Relaxed surfaces of DyPaO4 (I41/amd)

Miller indices refer to the conventional cell with roughly a = 5.4 Å, c = 10.7 Å. A slab's termination, or an adsorbate's site, needn't be the most stable one. Unless it was free, the lattice is the bulk crystal's, which may come from another functional.

A (111) slab (12 Dy, 48 O and 12 Pa atoms), relaxed in r2SCAN:
72
Lattice="7.5835 0 0 -3.7917 11.3575 0 0 0 26.2924" pbc="T T F"
O 1.947 4.706 7.806
O 5.517 4.959 7.808
Dy -0.019 6.131 8.394
Pa 3.802 6.093 8.386
O 2.047 7.256 8.541
O 3.726 1.791 8.692
O 0.096 1.93 8.677
O -1.97 7.432 8.656
Pa 1.861 3.046 9.185
Dy 5.687 3.106 9.215
O 1.776 10.254 9.516
O -1.791 10.165 9.558
O 3.729 4.332 9.673
O -0.01 4.396 9.669
Pa 3.826 0.007 10.045
Dy 7.566 0.048 10.047
O -0.016 6.937 10.413
O 3.844 6.889 10.444
O 1.938 1.29 10.516
O 5.659 1.297 10.562
Dy 1.91 8.254 10.721
Pa -1.886 8.254 10.753
O -0.029 9.447 11.29
O 3.845 9.443 11.257
O 1.81 3.796 11.406
O 5.719 3.763 11.428
Pa -0.007 5.038 11.873
Dy 3.782 5.029 11.891
O 3.842 0.635 12.237
O -1.821 6.313 12.195
O -0.045 0.591 12.256
O 1.835 6.324 12.263
Dy 1.893 1.905 12.757
Pa 5.677 1.905 12.763
O -1.949 8.859 13.037
O 1.979 8.852 13.089
O -0.083 3.129 13.203
O 3.845 3.123 13.256
Dy 0.003 10.077 13.536
Pa 3.803 10.077 13.53
O 5.732 0.033 14.037
O 0.061 5.658 14.03
O 3.717 5.668 14.097
O -1.946 11.347 14.055
Pa 1.903 6.943 14.42
Dy -1.886 6.953 14.401
O 0.086 8.186 14.887
O 3.76 8.218 14.864
O 1.925 2.534 15.002
O 5.634 2.539 15.035
Pa 3.781 3.728 15.539
Dy -0.015 3.727 15.572
O 3.82 10.684 15.731
O 5.635 5.092 15.848
O -0.042 10.692 15.776
O 1.912 5.045 15.879
Pa 1.862 0.617 16.247
Dy 5.705 0.576 16.245
O -1.834 7.65 16.619
O 1.906 7.585 16.624
O 3.687 1.816 16.734
O 0.12 1.728 16.776
Pa 0.034 8.936 17.108
Dy 3.793 8.876 17.077
O 3.866 4.55 17.636
O 1.8 10.051 17.616
O -1.83 10.191 17.601
O -0.151 4.726 17.751
Pa -1.906 5.889 17.906
Dy 1.915 5.85 17.898
O 3.962 7.022 18.484
O -0.051 7.276 18.486
